Relaxed crystal structures

KLiMnS2 (I-4m2), relaxed in r2SCAN:
{"group": "I-4m2", "cell": {"a": 4.021, "c": 13.169}, "sites": [["K", "2a", 0, 0, 0], ["Li", "2c", 0, 0.5, 0.25], ["Mn", "2d", 0, 0.5, 0.75], ["S", "4e", 0, 0, 0.3508]]}

Ba2MnBi2 (Ibam), relaxed in r2SCAN:
{"group": "Ibam", "cell": {"a": 7.469, "b": 14.588, "c": 7.088}, "sites": [["Ba", "8j", 0.1973, 0.3611, 0], ["Mn", "4a", 0, 0, 0.25], ["Bi", "8j", 0.2095, 0.1118, 0]]}

K4MnO4I (P3m1), relaxed in r2SCAN:
{"group": "P3m1", "cell": {"a": 6.01, "c": 7.342}, "sites": [["Mn", "1b", "1/3", "2/3", 0.076], ["O", "1b", "1/3", "2/3", 0.3022], ["O", "3d", 0.1826, 0.8174, -0.0126], ["K", "1b", "1/3", "2/3", 0.6498], ["K", "1a", 0, 0, 0.2378], ["K", "1a", 0, 0, 0.765], ["K", "1c", "2/3", "1/3", 0.0174], ["I", "1c", "2/3", "1/3", 0.536]]}

Ag2MnO2 (C2/m), relaxed in HSE06:
{"group": "C2/m", "cell": {"a": 5.238, "b": 2.943, "c": 8.908, "beta": 102.35}, "sites": [["Mn", "2a", 0, 0, 0], ["O", "4i", 0.7008, 0, 0.1155], ["Ag", "4i", 0.7888, 0, 0.3688]]}

Na2Tl3MnS4 (P1), relaxed in r2SCAN:
{"group": "P1", "cell": {"a": 6.706, "b": 7.519, "c": 6.757, "alpha": 60.87, "beta": 96.96, "gamma": 69.34}, "sites": [["Mn", "1a", 0, 0, 0], ["Na", "1a", -0.0574, 0.06, 0.4733], ["S", "1a", 0.046, 0.2824, 0.6676], ["S", "1a", 0.9135, 0.767, 0.9104], ["S", "1a", 0.6623, 0.1993, 0.0427], ["S", "1a", 0.3009, 0.8286, 0.3699], ["Na", "1a", 0.7317, 0.7371, 0.315], ["Tl", "1a", 0.2156, 0.3096, 0.058], ["Tl", "1a", 0.4844, 0.6986, 0.8731], ["Tl", "1a", 0.4385, 0.3359, 0.5455]]}

Na2Tl3MnO4 (P1), relaxed in r2SCAN:
{"group": "P1", "cell": {"a": 6.088, "b": 7.398, "c": 6.293, "alpha": 47.84, "beta": 95.33, "gamma": 74.47}, "sites": [["Mn", "1a", 0, 0, 0], ["Na", "1a", 1.0094, -0.0033, 0.5029], ["O", "1a", 0.1101, 0.1704, 0.6713], ["O", "1a", 0.9235, 0.7867, 0.9627], ["O", "1a", 0.9228, 0.2886, -0.0369], ["O", "1a", 0.1082, 0.7211, 0.4338], ["Na", "1a", 0.81, 0.5931, 0.4078], ["Tl", "1a", 0.3187, 0.2749, -0.0497], ["Tl", "1a", 0.6389, 0.6847, 0.8171], ["Tl", "1a", 0.319, 0.4102, 0.3578]]}

Na2Tl3GaO4 (P1), relaxed in r2SCAN:
{"group": "P1", "cell": {"a": 5.913, "b": 8.194, "c": 6.444, "alpha": 44.31, "beta": 84.84, "gamma": 67.12}, "sites": [["Ga", "1a", 0, 0, 0], ["Na", "1a", 0.982, -0.1698, 0.5994], ["O", "1a", -0.0283, 0.3368, 0.6889], ["O", "1a", 1.0148, 0.7922, 0.9706], ["O", "1a", 0.7181, 0.0551, 0.1445], ["O", "1a", 0.2948, 0.7936, 0.3307], ["Na", "1a", 0.6868, 0.7249, 0.1933], ["Tl", "1a", 0.2905, 0.1657, 0.1659], ["Tl", "1a", 0.6399, 0.4991, 0.8424], ["Tl", "1a", 0.3277, 0.3835, 0.4512]]}

Li2MnO2 (I4/mmm), relaxed in r2SCAN:
{"group": "I4/mmm", "cell": {"a": 2.944, "c": 9.887}, "sites": [["Li", "4d", 0, 0.5, 0.25], ["Mn", "2a", 0, 0, 0], ["O", "4e", 0, 0, 0.3672]]}

Li2MnO2 (Immm), relaxed in r2SCAN:
{"group": "Immm", "cell": {"a": 3.904, "b": 2.787, "c": 8.973}, "sites": [["Mn", "2a", 0, 0, 0], ["O", "4j", 0.5, 0, 0.3539], ["Li", "4i", 0, 0, 0.3055]]}

Na2MnO2 (Immm), relaxed in r2SCANh:
{"group": "Immm", "cell": {"a": 4.689, "b": 2.857, "c": 9.594}, "sites": [["Mn", "2a", 0, 0, 0], ["O", "4j", 0.5, 0, 0.3669], ["Na", "4i", 0, 0, 0.3227]]}

MnAl2C2 (P2/c), relaxed in r2SCAN:
{"group": "P2/c", "cell": {"a": 5.773, "b": 3.383, "c": 5.843, "beta": 90.11}, "sites": [["Mn", "2e", 0, 0.2173, 0.25], ["Al", "4g", 0.3478, 0.2536, 0.9166], ["C", "4g", 0.2731, 0.2472, 0.5825]]}
